Relaxed crystal structures

Pd2SbSe3 (P21), relaxed in r2SCAN:
{"group": "P2_1", "cell": {"a": 6.268, "b": 6.295, "c": 6.406, "beta": 89.53}, "sites": [["Pd", "2a", 0.0036, 0, 0.7492], ["Pd", "2a", 0.5004, 0.4963, 0.7479], ["Sb", "2a", 0.3812, 0.3795, 0.1295], ["Se", "2a", 0.6163, 0.6149, 0.3704], ["Se", "2a", 0.1141, 0.6135, 0.6413], ["Se", "2a", 0.8904, 0.386, 0.8544]]}

Cu2Se3S (P21), relaxed in r2SCAN:
{"group": "P2_1", "cell": {"a": 6.064, "b": 6.041, "c": 6.045, "beta": 90.22}, "sites": [["Cu", "2a", -0.0122, 0, 0.7526], ["Cu", "2a", 0.4986, 0.5122, 0.7657], ["S", "2a", 0.3981, 0.4013, 0.1451], ["Se", "2a", 0.6052, 0.6125, 0.3556], ["Se", "2a", 0.1109, 0.6144, 0.6407], ["Se", "2a", 0.8876, 0.394, 0.863]]}

Fe2TeSe3 (Pm), relaxed in r2SCAN:
{"group": "Pm", "cell": {"a": 4.912, "b": 3.667, "c": 5.889, "beta": 88.55}, "sites": [["Fe", "1a", 0, 0, 0.99], ["Fe", "1b", 0.5134, 0.5, 0.5019], ["Te", "1a", 0.222, 0, 0.3647], ["Se", "1a", 0.7859, 0, 0.6331], ["Se", "1b", 0.2874, 0.5, 0.8622], ["Se", "1b", 0.7219, 0.5, 0.1266]]}

Ni2TeSe3 (P21), relaxed in r2SCAN:
{"group": "P2_1", "cell": {"a": 6.182, "b": 6.124, "c": 6.157, "beta": 89.89}, "sites": [["Ni", "2a", 0.01, 0, 0.7446], ["Ni", "2a", 0.4989, 0.489, 0.7379], ["Te", "2a", 0.3761, 0.3756, 0.1289], ["Se", "2a", 0.6186, 0.6128, 0.3726], ["Se", "2a", 0.1153, 0.6106, 0.6345], ["Se", "2a", 0.8862, 0.3819, 0.8591]]}

Ni2TeSe3 (P21), no spin, relaxed in r2SCAN:
{"group": "P2_1", "cell": {"a": 6.039, "b": 6.031, "c": 6.042, "beta": 90.48}, "sites": [["Ni", "2a", 0.01, 0, 0.7431], ["Ni", "2a", 0.4984, 0.4913, 0.7366], ["Te", "2a", 0.3684, 0.3686, 0.1211], ["Se", "2a", 0.6253, 0.6202, 0.3783], ["Se", "2a", 0.123, 0.6215, 0.6255], ["Se", "2a", 0.878, 0.3703, 0.8699]]}

Co2TeSe3 (P21), relaxed in r2SCAN:
{"group": "P2_1", "cell": {"a": 6.019, "b": 6.02, "c": 6.03, "beta": 90.11}, "sites": [["Co", "2a", 0.0077, 0, 0.7467], ["Co", "2a", 0.4999, 0.491, 0.7395], ["Te", "2a", 0.3755, 0.3709, 0.1252], ["Se", "2a", 0.6222, 0.6194, 0.3768], ["Se", "2a", 0.1204, 0.6149, 0.631], ["Se", "2a", 0.8825, 0.3785, 0.8625]]}

Co2TeSe3 (Pc), relaxed in r2SCAN:
{"group": "Pc", "cell": {"a": 7.075, "b": 4.982, "c": 7.079, "beta": 116.3}, "sites": [["Co", "2a", 0.005, 0.7399, 0.995], ["Co", "2a", 0.4853, 0.7468, 0.4877], ["Te", "2a", 0.8093, 0.9575, 0.1782], ["Se", "2a", 0.6774, 0.5338, 0.3083], ["Se", "2a", 0.3069, 0.9617, 0.6778], ["Se", "2a", 0.1834, 0.5482, 0.8027]]}

Pd2AsSe3 (P21), relaxed in r2SCAN:
{"group": "P2_1", "cell": {"a": 6.157, "b": 6.167, "c": 6.255, "beta": 89.16}, "sites": [["Pd", "2a", 0.9916, 0, 0.7512], ["Pd", "2a", 0.4994, 0.5085, 0.7602], ["As", "2a", 0.3876, 0.3882, 0.1338], ["Se", "2a", 0.6097, 0.6126, 0.3601], ["Se", "2a", 0.1133, 0.6148, 0.6408], ["Se", "2a", 0.8858, 0.39, 0.8616]]}
